Relaxed structures from a DFT study of interstitial Na at the C core of the basal 90° Shockley partial in SiC (P63mc)

They can include metastable forms and reference structures, such as a clean host or a free molecule. Learned potentials proposed many of the starting structures, and made any amorphous part.

The defect in the dipole's cell (C448NaSi448, charge +1), relaxed in r2SCAN:
897
Lattice="19.5527 -20.1928 -1.5565 17.7566 20.1928 1.5522 0 0 12.3107" pbc="T T T"
C 8.904 -5.498 -0.067
C 17.573 -17.965 -0.013
Si 19.361 -17.34 -0.008
C 19.451 -15.448 -0.01
Si 15.937 -14.795 -0.011
Si 21.238 -14.819 -0.01
C 15.97 -12.905 -0.012
C 21.283 -12.918 -0.013
Si 14.206 -12.277 -0.012
Si 19.511 -12.286 -0.012
Si 24.851 -12.305 -0.019
C 14.207 -10.404 -0.014
C 19.522 -10.395 -0.012
C 24.866 -10.396 -0.014
Si 12.433 -9.797 -0.015
Si 17.744 -9.766 -0.012
Si 23.084 -9.753 -0.012
Si 28.433 -9.759 -0.015
C 12.417 -7.922 -0.02
C 17.724 -7.873 -0.012
C 23.078 -7.843 -0.01
C 28.442 -7.831 -0.009
Si 8.889 -7.359 -0.037
Si 14.179 -7.289 -0.013
Si 19.494 -7.241 -0.01
Si 24.859 -7.196 -0.008
Si 30.234 -7.205 -0.016
C 14.14 -5.411 -0.01
C 19.442 -5.351 -0.009
C 24.831 -5.285 -0.003
C 30.259 -5.289 -0.02
Si 10.691 -4.94 -0.024
Si 5.403 -4.815 -0.019
Si 15.887 -4.752 -0.008
Si 21.207 -4.705 -0.009
Si 32.078 -4.689 -0.011
Si 26.62 -4.617 0.031
C 10.78 -3.114 -0.021
C 5.483 -2.913 -0.011
C 15.791 -2.86 0
C 21.092 -2.81 -0.012
C 32.16 -2.784 -0.016
Si 14.014 -2.26 0.001
Si 3.767 -2.24 0.009
Si 19.275 -2.198 -0.006
Si 24.644 -2.114 0.012
Si 30.372 -2.107 -0.028
C 13.806 -0.371 0.026
C 19.062 -0.313 -0.004
C 36 -0.304 -0.005
C 26.565 -2.683 0.091
C 3.972 -0.336 0.059
Si 12.024 0.228 0.062
Si 5.737 0.332 0.085
Na 7.713 -0.965 0.183
Si 27.168 0.538 0.371
C 8.085 -3.027 1.342
Si 9.5 0.261 1.272
Si 25.079 0.536 1.403
C 8.979 2.114 1.422
C 20.222 -17.978 1.535
Si 22.026 -17.355 1.542
C 22.114 -15.461 1.531
C 16.804 -15.432 1.527
Si 18.58 -14.806 1.527
Si 23.912 -14.84 1.526
C 13.326 -12.883 1.527
C 18.623 -12.911 1.527
C 23.951 -12.933 1.523
Si 16.856 -12.282 1.526
Si 22.176 -12.29 1.526
C 11.551 -10.412 1.526
C 16.862 -10.399 1.526
C 22.191 -10.392 1.527
C 27.54 -10.408 1.523
Si 9.774 -9.811 1.523
Si 15.087 -9.78 1.526
Si 20.409 -9.76 1.528
Si 25.761 -9.751 1.525
C 9.769 -7.944 1.51
C 15.068 -7.896 1.525
C 20.394 -7.861 1.529
C 25.763 -7.831 1.529
Si 11.54 -7.342 1.53
Si 16.83 -7.259 1.528
Si 22.17 -7.224 1.529
Si 27.549 -7.186 1.535
C 6.257 -5.451 1.518
C 11.526 -5.482 1.537
C 16.78 -5.373 1.531
C 22.122 -5.33 1.531
C 27.557 -5.267 1.547
Si 8.034 -4.886 1.46
Si 13.26 -4.797 1.531
Si 18.535 -4.727 1.531
Si 23.895 -4.674 1.533
Si 29.384 -4.655 1.533
C 2.88 -2.869 1.545
C 13.196 -2.902 1.546
C 18.422 -2.834 1.534
C 23.779 -2.78 1.535
C 29.453 -2.759 1.533
Si 11.436 -2.323 1.537
Si 16.625 -2.218 1.542
Si 21.944 -2.174 1.532
Si 33.111 -2.174 1.528
C 21.696 -0.292 1.53
C 33.354 -0.281 1.501
Si 19.899 0.329 1.539
Si 35.151 0.337 1.525
Si 29.922 0.395 1.525
C 14.387 2.176 1.549
C 19.727 2.221 1.541
Si 10.769 2.778 1.516
Si 16.16 2.822 1.545
Si 21.471 2.866 1.539
Si 31.854 2.894 1.544
C 5.241 4.709 1.54
C 10.692 4.668 1.531
C 16.069 4.712 1.542
C 21.397 4.751 1.545
C 31.919 4.78 1.543
Si 7.052 5.313 1.51
Si 12.476 5.322 1.539
Si 17.84 5.356 1.542
Si 28.425 5.458 1.548
C 7.076 7.231 1.527
C 12.445 7.228 1.54
C 17.798 7.251 1.543
C 23.118 7.284 1.547
C 28.426 7.323 1.542
Si 10.655 7.856 1.538
Si 16.014 7.87 1.543
Si 21.342 7.887 1.544
Si 26.651 7.914 1.547
C 10.658 9.772 1.542
C 16.006 9.764 1.544
C 21.328 9.766 1.543
C 26.645 9.777 1.537
Si 14.229 10.402 1.544
Si 19.557 10.395 1.544
Si 24.869 10.382 1.54
C 14.25 12.308 1.547
C 19.571 12.288 1.545
C 24.869 12.254 1.535
Si 16.038 12.929 1.547
Si 21.345 12.897 1.543
C 16.093 14.824 1.55
C 21.386 14.784 1.544
Si 6.321 -2.408 1.589
Si 27.66 -2.092 1.607
C 11.199 -0.431 1.597
C 1.321 -0.316 1.556
C 16.403 -0.333 1.558
Si 3.11 0.311 1.584
Si 14.588 0.284 1.583
C 3.339 2.199 1.555
C 30.08 2.289 1.558
C 24.91 2.388 1.551
Si 5.161 2.819 1.56
Si 26.661 2.992 1.602
C 26.664 4.848 1.573
Si 23.147 5.404 1.551
Si 17.886 15.449 1.55
C 17.998 17.346 1.556
Si 16.247 17.994 1.553
C 28.153 -0.239 1.738
C 6.63 -0.526 1.852
C 8.269 -0.511 2.481
Si 8.816 -2.357 2.901
Si 8.886 -7.346 3.045
C 8.883 -5.481 3.019
Si 10.626 -4.841 3.049
C 10.582 -2.94 3.049
Si 24.685 -2.118 3.044
C 24.412 -0.236 3
C 30.815 -0.249 3.015
Si 22.557 0.361 3.048
Si 7.934 2.731 2.983
C 7.951 4.646 3.028
C 17.568 -17.964 3.066
Si 19.356 -17.338 3.071
C 19.448 -15.446 3.067
Si 15.947 -14.782 3.067
Si 21.234 -14.817 3.067
C 15.977 -12.898 3.066
C 21.281 -12.917 3.065
Si 14.209 -12.28 3.068
Si 19.509 -12.285 3.066
Si 24.853 -12.305 3.059
C 14.209 -10.407 3.066
C 19.521 -10.395 3.066
C 24.867 -10.396 3.064
Si 12.436 -9.801 3.065
Si 17.743 -9.767 3.066
Si 23.085 -9.753 3.066
Si 28.433 -9.758 3.065
C 12.425 -7.934 3.062
C 17.724 -7.875 3.067
C 23.078 -7.844 3.067
C 28.442 -7.83 3.074
Si 14.181 -7.29 3.063
Si 19.493 -7.241 3.068
Si 24.86 -7.197 3.068
Si 30.234 -7.205 3.076
C 14.144 -5.411 3.065
C 19.44 -5.352 3.07
C 24.834 -5.288 3.069
C 30.261 -5.289 3.084
Si 5.398 -4.84 3.079
Si 15.886 -4.75 3.071
Si 21.205 -4.707 3.07
Si 32.085 -4.697 3.075
Si 26.623 -4.62 3.076
C 5.471 -2.964 3.11
C 15.785 -2.855 3.079
C 21.086 -2.815 3.07
C 32.179 -2.803 3.079
C 26.573 -2.687 3.079
Si 14.002 -2.251 3.09
Si 3.762 -2.248 3.093
Si 19.273 -2.199 3.074
Si 30.409 -2.111 3.07
C 13.719 -0.368 3.142
C 3.941 -0.347 3.122
C 19.052 -0.315 3.072
C 35.988 -0.302 3.077
Si 0.483 0.323 3.099
Si 17.257 0.311 3.086
Si 32.557 0.361 3.053
C 6.054 2.144 3.077
C 11.668 2.119 3.086
C 17.074 2.204 3.081
C 22.355 2.248 3.081
C 32.706 2.255 3.077
C 27.524 2.378 3.148
Si 13.463 2.785 3.09
Si 18.829 2.844 3.078
Si 24.071 2.931 3.101
Si 34.479 2.871 3.077
Si 29.274 2.999 3.093
C 13.379 4.681 3.08
C 18.742 4.731 3.08
C 24.03 4.803 3.1
C 29.299 4.851 3.082
Si 9.759 5.284 3.067
Si 15.161 5.336 3.082
Si 20.502 5.374 3.082
Si 25.782 5.445 3.107
Si 31.069 5.435 3.082
C 9.758 7.209 3.075
C 15.122 7.239 3.082
C 20.463 7.263 3.082
C 25.77 7.312 3.09
Si 7.977 7.867 3.07
Si 13.334 7.862 3.082
Si 18.683 7.878 3.081
Si 23.994 7.903 3.085
Si 29.311 7.916 3.082
C 13.332 9.767 3.083
C 18.671 9.765 3.082
C 23.984 9.772 3.079
Si 11.553 10.42 3.082
Si 16.897 10.398 3.083
Si 22.211 10.389 3.081
C 11.568 12.343 3.085
C 16.917 12.297 3.085
C 22.217 12.272 3.08
Si 18.696 12.916 3.085
Si 23.991 12.865 3.074
Si 13.365 12.951 3.084
C 18.75 14.808 3.088
C 13.409 14.851 3.086
Si 20.532 15.425 3.087
Si 15.217 15.466 3.088
C 15.323 17.365 3.089
Si 18.897 17.979 3.098
Si 11.853 0.221 3.198
Si 5.719 0.265 3.206
Si 27.873 0.565 3.443
Si 8.333 0.221 4.305
C 8.055 -3.004 4.488
Si 29.965 0.541 4.473
C 8.791 2.084 4.506
C 20.221 -17.976 4.608
Si 22.025 -17.352 4.612
C 22.113 -15.459 4.604
C 16.801 -15.434 4.606
Si 18.579 -14.807 4.607
Si 23.912 -14.838 4.598
C 13.323 -12.89 4.606
C 18.622 -12.912 4.606
C 23.951 -12.932 4.598
Si 16.856 -12.281 4.606
Si 22.176 -12.289 4.602
C 11.551 -10.413 4.603
C 16.862 -10.398 4.606
C 22.191 -10.391 4.604
C 27.539 -10.408 4.6
Si 9.775 -9.812 4.598
Si 15.087 -9.777 4.604
Si 20.41 -9.759 4.605
Si 25.761 -9.75 4.603
C 9.769 -7.946 4.583
C 15.068 -7.893 4.603
C 20.396 -7.859 4.606
C 25.762 -7.828 4.608
Si 11.534 -7.328 4.589
Si 16.83 -7.258 4.606
Si 22.173 -7.221 4.607
Si 27.545 -7.177 4.613
C 6.259 -5.468 4.603
C 11.514 -5.461 4.58
C 16.78 -5.373 4.608
C 22.13 -5.324 4.608
C 27.535 -5.243 4.626
Si 8.021 -4.871 4.555
Si 13.257 -4.803 4.602
Si 18.534 -4.727 4.609
Si 23.907 -4.667 4.606
Si 29.338 -4.604 4.609
C 2.878 -2.867 4.628
C 13.191 -2.921 4.611
C 18.421 -2.834 4.613
C 23.813 -2.765 4.598
C 29.335 -2.631 4.606
Si 11.426 -2.368 4.624
Si 6.372 -2.298 4.625
Si 16.625 -2.218 4.617
Si 21.956 -2.172 4.602
Si 33.121 -2.174 4.61
C 1.341 -0.316 4.646
C 16.416 -0.332 4.624
C 21.697 -0.292 4.579
C 33.353 -0.282 4.608
Si 14.611 0.287 4.643
Si 19.898 0.329 4.601
Si 35.147 0.338 4.619
Si 25.119 0.388 4.599
C 3.357 2.193 4.638
C 14.403 2.18 4.623
C 19.722 2.221 4.616
C 24.957 2.286 4.632
C 30.138 2.391 4.621
Si 10.687 2.687 4.6
Si 5.189 2.798 4.637
Si 16.168 2.826 4.62
Si 21.465 2.866 4.617
Si 31.888 2.937 4.618
C 10.655 4.619 4.61
C 5.25 4.697 4.619
C 16.074 4.714 4.619
C 21.394 4.752 4.621
C 26.662 4.835 4.649
C 31.939 4.809 4.619
Si 7.059 5.302 4.591
Si 12.455 5.297 4.616
Si 17.843 5.357 4.62
Si 23.141 5.417 4.627
Si 28.425 5.447 4.631
C 7.079 7.226 4.605
C 12.436 7.215 4.618
C 17.8 7.252 4.621
C 23.115 7.292 4.624
C 28.426 7.316 4.623
Si 10.653 7.857 4.615
Si 16.015 7.87 4.62
Si 21.339 7.89 4.622
Si 26.652 7.913 4.626
C 10.657 9.773 4.619
C 16.006 9.765 4.621
C 21.327 9.768 4.62
C 26.644 9.775 4.615
Si 14.229 10.405 4.621
Si 19.555 10.394 4.621
Si 24.869 10.382 4.617
C 14.25 12.311 4.623
C 19.568 12.285 4.623
C 24.869 12.256 4.612
Si 16.038 12.929 4.624
Si 21.341 12.891 4.622
C 16.092 14.824 4.626
C 21.381 14.773 4.624
Si 17.885 15.449 4.628
C 17.996 17.349 4.635
Si 16.243 17.994 4.631
Si 27.38 -2.063 4.674
C 6.588 -0.4 4.712
Si 3.152 0.303 4.677
Si 26.668 2.974 4.675
C 11.034 -0.537 4.832
C 26.893 -0.232 4.799
C 9.49 -0.554 5.506
Si 8.98 -2.387 5.963
C 17.572 -17.964 6.141
Si 19.359 -17.338 6.145
C 19.45 -15.446 6.145
Si 15.936 -14.795 6.144
Si 21.236 -14.817 6.143
C 15.97 -12.905 6.144
C 21.282 -12.917 6.142
Si 14.206 -12.277 6.143
Si 19.51 -12.285 6.143
Si 24.851 -12.303 6.136
C 14.206 -10.403 6.142
C 19.522 -10.395 6.144
C 24.866 -10.395 6.141
Si 12.432 -9.794 6.14
Si 17.745 -9.766 6.143
Si 23.084 -9.752 6.143
Si 28.433 -9.759 6.14
C 12.416 -7.919 6.135
C 17.726 -7.874 6.144
C 23.078 -7.843 6.146
C 28.442 -7.831 6.147
Si 8.886 -7.357 6.119
Si 14.177 -7.287 6.141
Si 19.495 -7.241 6.145
Si 24.859 -7.196 6.147
Si 30.234 -7.205 6.139
C 8.892 -5.504 6.089
C 14.137 -5.409 6.144
C 19.443 -5.351 6.146
C 30.259 -5.289 6.135
Si 10.65 -4.892 6.133
Si 5.404 -4.817 6.136
Si 15.883 -4.751 6.147
Si 21.208 -4.705 6.146
Si 32.078 -4.69 6.144
C 10.657 -3.059 6.142
C 5.483 -2.928 6.142
C 21.093 -2.81 6.143
C 32.159 -2.784 6.14
Si 19.277 -2.197 6.148
Si 30.371 -2.107 6.127
C 24.235 -0.26 6.103
C 30.637 -0.216 6.079
Si 22.492 0.352 6.129
Si 32.488 0.371 6.125
C 11.691 2.119 6.141
Si 7.948 2.73 6.093
C 7.955 4.648 6.127
Si 9.759 5.285 6.145
Si 7.978 7.867 6.147
C 24.831 -5.285 6.152
Si 26.62 -4.617 6.186
C 15.783 -2.859 6.154
C 26.565 -2.683 6.247
Si 14 -2.257 6.156
Si 3.78 -2.238 6.168
Si 24.645 -2.114 6.167
C 13.793 -0.368 6.181
C 4.042 -0.344 6.228
C 19.063 -0.312 6.151
C 35.999 -0.303 6.151
Si 12.001 0.227 6.224
Si 0.481 0.325 6.169
Si 17.253 0.312 6.164
C 6.091 2.147 6.187
C 17.072 2.204 6.162
C 22.346 2.247 6.151
C 32.693 2.256 6.155
C 27.513 2.355 6.227
Si 13.471 2.795 6.152
Si 18.829 2.842 6.158
Si 24.066 2.935 6.154
Si 29.266 2.947 6.176
Si 34.474 2.869 6.158
C 13.383 4.687 6.155
C 18.742 4.73 6.159
C 24.028 4.804 6.158
C 29.292 4.82 6.168
Si 15.163 5.339 6.156
Si 20.502 5.373 6.16
Si 25.782 5.443 6.181
Si 31.062 5.424 6.16
C 9.758 7.211 6.152
C 15.124 7.24 6.158
C 20.463 7.263 6.16
C 25.769 7.31 6.167
Si 13.335 7.86 6.156
Si 18.683 7.878 6.16
Si 23.994 7.902 6.163
Si 29.31 7.917 6.159
C 13.333 9.764 6.158
C 18.671 9.765 6.16
C 23.984 9.771 6.157
Si 11.555 10.415 6.159
Si 16.897 10.398 6.161
Si 22.211 10.388 6.159
C 11.573 12.331 6.163
C 16.916 12.297 6.163
C 22.217 12.269 6.159
Si 13.367 12.948 6.164
Si 18.696 12.916 6.163
Si 23.992 12.858 6.156
C 13.415 14.847 6.168
C 18.748 14.808 6.166
Si 20.53 15.426 6.167
Si 15.22 15.465 6.167
C 15.329 17.363 6.17
Si 18.899 17.98 6.179
Si 5.919 0.251 6.289
Si 27.169 0.538 6.526
Si 9.414 0.208 7.344
C 8.071 -3.027 7.511
Si 8.031 -4.88 7.608
Si 25.079 0.536 7.559
C 8.968 2.097 7.567
C 20.221 -17.978 7.686
Si 22.025 -17.353 7.686
C 22.114 -15.46 7.683
C 16.804 -15.432 7.682
Si 18.58 -14.806 7.682
Si 23.912 -14.838 7.674
C 13.326 -12.883 7.683
C 18.623 -12.911 7.682
C 23.951 -12.932 7.676
Si 16.856 -12.282 7.681
Si 22.176 -12.29 7.68
C 11.55 -10.413 7.68
C 16.862 -10.399 7.681
C 22.191 -10.391 7.682
C 27.54 -10.408 7.678
Si 9.775 -9.811 7.677
Si 15.088 -9.78 7.68
Si 20.409 -9.76 7.683
Si 25.761 -9.751 7.68
C 9.768 -7.944 7.664
C 15.069 -7.897 7.678
C 20.394 -7.861 7.684
C 25.763 -7.831 7.685
Si 11.535 -7.331 7.678
Si 16.831 -7.259 7.682
Si 22.17 -7.224 7.684
Si 27.549 -7.186 7.69
C 6.258 -5.458 7.671
C 11.515 -5.467 7.68
C 16.781 -5.373 7.683
C 22.123 -5.33 7.686
C 27.557 -5.268 7.702
Si 13.251 -4.792 7.681
Si 18.536 -4.727 7.685
Si 23.895 -4.674 7.689
Si 29.383 -4.655 7.688
C 2.879 -2.872 7.696
C 13.177 -2.899 7.693
C 18.423 -2.833 7.686
C 23.779 -2.78 7.691
C 29.453 -2.759 7.689
Si 6.369 -2.358 7.676
Si 11.407 -2.315 7.675
Si 16.626 -2.217 7.691
Si 21.945 -2.174 7.688
Si 33.11 -2.174 7.683
C 11.16 -0.424 7.745
C 1.331 -0.316 7.705
C 16.402 -0.332 7.71
C 21.697 -0.292 7.685
C 33.352 -0.281 7.656
Si 3.132 0.308 7.719
Si 14.586 0.285 7.733
Si 19.9 0.329 7.695
Si 35.148 0.338 7.679
Si 29.922 0.395 7.68
C 3.344 2.199 7.706
C 14.387 2.177 7.703
C 19.727 2.221 7.696
C 30.08 2.288 7.714
C 24.91 2.388 7.706
Si 5.17 2.811 7.696
Si 10.757 2.759 7.669
Si 16.16 2.823 7.699
Si 21.471 2.866 7.695
Si 31.854 2.894 7.699
C 5.243 4.706 7.69
C 10.688 4.659 7.686
C 16.069 4.712 7.697
C 21.397 4.751 7.7
C 26.664 4.848 7.728
C 31.919 4.78 7.698
Si 7.052 5.315 7.663
Si 12.472 5.317 7.694
Si 17.84 5.356 7.697
Si 23.147 5.404 7.706
Si 28.425 5.457 7.703
C 7.076 7.233 7.682
C 12.444 7.226 7.696
C 17.798 7.251 7.698
C 23.119 7.284 7.702
C 28.426 7.321 7.697
Si 10.655 7.856 7.693
Si 16.013 7.87 7.698
Si 21.342 7.887 7.7
Si 26.651 7.914 7.703
C 10.658 9.772 7.697
C 16.006 9.764 7.699
C 21.328 9.765 7.698
C 26.645 9.776 7.693
Si 14.229 10.402 7.699
Si 19.557 10.394 7.699
Si 24.869 10.38 7.696
C 24.869 12.249 7.691
C 14.25 12.308 7.702
C 19.57 12.286 7.7
Si 16.037 12.928 7.702
Si 21.345 12.895 7.698
C 16.092 14.823 7.705
C 21.386 14.779 7.7
Si 17.884 15.448 7.706
C 17.995 17.345 7.713
Si 16.246 17.994 7.709
Si 27.66 -2.092 7.763
Si 26.661 2.992 7.757
C 6.732 -0.521 7.911
C 28.153 -0.239 7.893
C 8.265 -0.526 8.601
Si 8.815 -2.359 9.048
Si 7.936 2.732 9.121
C 17.569 -17.964 9.221
Si 19.357 -17.338 9.224
C 19.449 -15.447 9.222
Si 15.947 -14.782 9.222
Si 21.235 -14.817 9.221
C 15.977 -12.898 9.222
C 21.281 -12.917 9.22
Si 14.209 -12.28 9.223
Si 19.509 -12.286 9.221
Si 24.853 -12.307 9.214
C 14.21 -10.407 9.22
C 19.521 -10.395 9.222
C 24.868 -10.397 9.219
Si 12.436 -9.802 9.216
Si 17.743 -9.767 9.221
Si 23.085 -9.754 9.221
Si 28.433 -9.759 9.22
C 12.426 -7.934 9.208
C 17.724 -7.875 9.221
C 23.078 -7.844 9.223
C 28.442 -7.831 9.23
Si 8.886 -7.347 9.197
Si 14.182 -7.291 9.214
Si 19.493 -7.242 9.223
Si 24.86 -7.198 9.224
Si 30.234 -7.205 9.231
C 8.883 -5.483 9.17
C 14.146 -5.413 9.212
C 19.44 -5.352 9.225
C 24.834 -5.288 9.224
C 30.261 -5.289 9.24
Si 5.402 -4.829 9.216
Si 10.627 -4.842 9.2
Si 15.887 -4.75 9.221
Si 21.205 -4.707 9.225
Si 32.085 -4.697 9.23
Si 26.623 -4.62 9.231
C 5.484 -2.947 9.217
C 10.584 -2.94 9.211
C 15.79 -2.856 9.226
C 21.086 -2.815 9.225
C 32.179 -2.803 9.235
C 26.573 -2.687 9.234
Si 14.008 -2.251 9.228
Si 3.768 -2.246 9.231
Si 19.273 -2.199 9.228
Si 24.685 -2.118 9.2
Si 30.409 -2.111 9.226
C 19.052 -0.315 9.226
C 35.987 -0.302 9.228
C 24.412 -0.236 9.156
C 30.815 -0.249 9.171
Si 0.481 0.324 9.243
Si 17.256 0.311 9.238
Si 22.557 0.361 9.204
Si 32.556 0.361 9.208
C 6.058 2.144 9.219
C 11.668 2.117 9.239
C 17.074 2.204 9.236
C 22.355 2.248 9.236
C 32.706 2.255 9.232
Si 13.461 2.784 9.243
Si 18.829 2.844 9.233
Si 34.479 2.872 9.232
Si 29.274 2.999 9.249
C 7.952 4.646 9.181
C 13.379 4.681 9.235
C 18.742 4.731 9.236
C 29.299 4.851 9.238
Si 9.76 5.282 9.219
Si 15.16 5.336 9.237
Si 20.502 5.374 9.237
Si 31.069 5.435 9.237
C 9.758 7.208 9.23
C 15.122 7.238 9.237
C 20.463 7.263 9.238
C 25.77 7.312 9.246
Si 7.978 7.866 9.225
Si 13.334 7.861 9.237
Si 18.683 7.878 9.237
Si 23.994 7.903 9.241
Si 29.31 7.916 9.236
C 13.331 9.766 9.239
C 18.671 9.765 9.237
C 23.983 9.77 9.235
Si 11.553 10.419 9.237
Si 16.897 10.398 9.238
Si 22.211 10.388 9.236
C 11.567 12.343 9.241
C 16.917 12.297 9.24
C 22.217 12.27 9.236
Si 18.696 12.916 9.24
Si 23.991 12.863 9.229
Si 13.364 12.951 9.24
C 18.749 14.807 9.243
C 13.409 14.851 9.241
Si 20.531 15.425 9.24
Si 15.217 15.466 9.243
C 15.322 17.365 9.245
Si 18.899 17.979 9.25
C 13.719 -0.369 9.288
C 3.954 -0.346 9.261
Si 11.852 0.218 9.33
Si 5.74 0.26 9.28
C 27.524 2.378 9.303
Si 24.071 2.93 9.256
C 24.03 4.802 9.256
Si 25.782 5.445 9.262
Si 27.873 0.565 9.598
Si 8.375 0.236 10.377
C 8.054 -3.014 10.641
Si 29.966 0.541 10.628
C 9.77 -7.947 10.737
Si 11.54 -7.34 10.737
C 11.527 -5.478 10.723
Si 8.016 -4.888 10.699
Si 6.343 -2.317 10.734
C 21.697 -0.292 10.734
C 8.799 2.084 10.652
Si 7.059 5.3 10.743
C 20.222 -17.977 10.762
Si 22.024 -17.352 10.766
C 22.114 -15.46 10.759
C 16.802 -15.435 10.761
Si 18.58 -14.808 10.762
Si 23.912 -14.84 10.753
C 13.323 -12.89 10.761
C 18.623 -12.912 10.761
C 23.951 -12.933 10.753
Si 16.856 -12.282 10.761
Si 22.176 -12.29 10.758
C 11.552 -10.412 10.757
C 16.862 -10.398 10.761
C 22.192 -10.392 10.76
C 27.539 -10.409 10.755
Si 9.775 -9.813 10.752
Si 15.087 -9.778 10.759
Si 20.41 -9.759 10.76
Si 25.761 -9.751 10.759
C 15.067 -7.894 10.757
C 20.396 -7.859 10.761
C 25.762 -7.829 10.763
Si 16.83 -7.258 10.76
Si 22.173 -7.221 10.762
Si 27.544 -7.177 10.769
C 6.253 -5.463 10.753
C 16.779 -5.373 10.762
C 22.129 -5.324 10.763
C 27.535 -5.244 10.781
Si 13.27 -4.811 10.751
Si 18.534 -4.727 10.764
Si 23.907 -4.667 10.762
Si 29.338 -4.604 10.765
C 2.882 -2.864 10.775
C 13.226 -2.93 10.755
C 18.421 -2.834 10.767
C 23.813 -2.765 10.754
C 29.335 -2.63 10.761
Si 11.481 -2.373 10.754
Si 16.626 -2.219 10.769
Si 21.955 -2.172 10.758
Si 33.122 -2.174 10.765
Si 27.38 -2.063 10.829
C 6.547 -0.366 10.823
C 1.332 -0.316 10.789
C 16.416 -0.333 10.777
C 33.354 -0.282 10.763
Si 3.13 0.309 10.8
Si 14.612 0.285 10.791
Si 19.897 0.328 10.756
Si 35.148 0.338 10.772
Si 25.119 0.388 10.755
C 3.352 2.196 10.785
C 14.402 2.178 10.777
C 19.722 2.221 10.771
C 24.957 2.286 10.788
C 30.138 2.391 10.777
Si 10.695 2.689 10.751
Si 5.18 2.809 10.769
Si 16.168 2.825 10.775
Si 21.464 2.866 10.772
Si 31.888 2.937 10.773
Si 26.667 2.974 10.831
C 10.656 4.619 10.765
C 5.248 4.701 10.767
C 16.074 4.714 10.774
C 21.394 4.752 10.776
C 26.662 4.835 10.804
C 31.939 4.809 10.774
Si 12.456 5.298 10.771
Si 17.843 5.357 10.775
Si 23.141 5.417 10.782
Si 28.425 5.447 10.786
C 7.079 7.223 10.76
C 12.436 7.215 10.773
C 17.8 7.252 10.776
C 23.115 7.292 10.78
C 28.426 7.315 10.778
Si 10.653 7.856 10.77
Si 16.015 7.87 10.775
Si 21.339 7.89 10.777
Si 26.652 7.913 10.781
C 10.657 9.772 10.774
C 16.007 9.765 10.776
C 21.327 9.768 10.775
C 26.644 9.775 10.77
Si 14.229 10.405 10.776
Si 19.556 10.395 10.777
Si 24.869 10.382 10.772
C 14.25 12.311 10.778
C 19.569 12.286 10.778
C 24.869 12.255 10.768
Si 16.038 12.929 10.779
Si 21.343 12.894 10.775
C 16.092 14.824 10.781
C 21.384 14.777 10.777
Si 17.885 15.449 10.782
C 17.996 17.348 10.787
Si 16.243 17.994 10.785
C 11.075 -0.545 10.973
C 26.893 -0.232 10.954
C 9.587 -0.595 11.58
Si 9.13 -2.577 12.067
C 30.638 -0.216 12.235
Si 7.949 2.722 12.244
C 24.234 -0.26 12.259
Si 0.481 0.325 12.323
Si 17.251 0.31 12.32
Si 22.492 0.352 12.284
Si 32.49 0.371 12.28
C 11.693 2.118 12.297
C 6.064 2.175 12.337
C 17.071 2.203 12.317
C 22.346 2.247 12.307
C 32.694 2.256 12.311
Si 13.475 2.796 12.307
Si 18.829 2.841 12.313
Si 24.066 2.935 12.31
Si 29.266 2.947 12.331
Si 34.475 2.868 12.314
C 7.954 4.64 12.281
C 13.384 4.687 12.311
C 18.742 4.729 12.314
C 24.027 4.804 12.314
C 29.292 4.82 12.324
Si 9.759 5.285 12.299
Si 15.164 5.339 12.311
Si 20.502 5.373 12.316
Si 25.782 5.443 12.336
Si 31.062 5.424 12.315
C 9.758 7.21 12.307
C 15.124 7.24 12.313
C 20.463 7.263 12.316
C 25.769 7.311 12.322
Si 7.977 7.867 12.302
Si 13.336 7.861 12.311
Si 18.683 7.878 12.315
Si 23.994 7.903 12.318
Si 29.311 7.917 12.314
C 13.334 9.765 12.313
C 18.671 9.765 12.316
C 23.984 9.772 12.313
Si 11.555 10.415 12.314
Si 16.897 10.398 12.316
Si 22.21 10.388 12.314
C 11.574 12.331 12.318
C 16.917 12.298 12.318
C 22.216 12.27 12.314
Si 13.367 12.948 12.32
Si 18.696 12.917 12.317
Si 23.989 12.859 12.308
C 13.415 14.847 12.323
C 18.749 14.809 12.32
Si 20.532 15.428 12.318
Si 15.22 15.465 12.322
C 15.33 17.364 12.325
Si 18.898 17.979 12.328
C 27.513 2.355 12.382
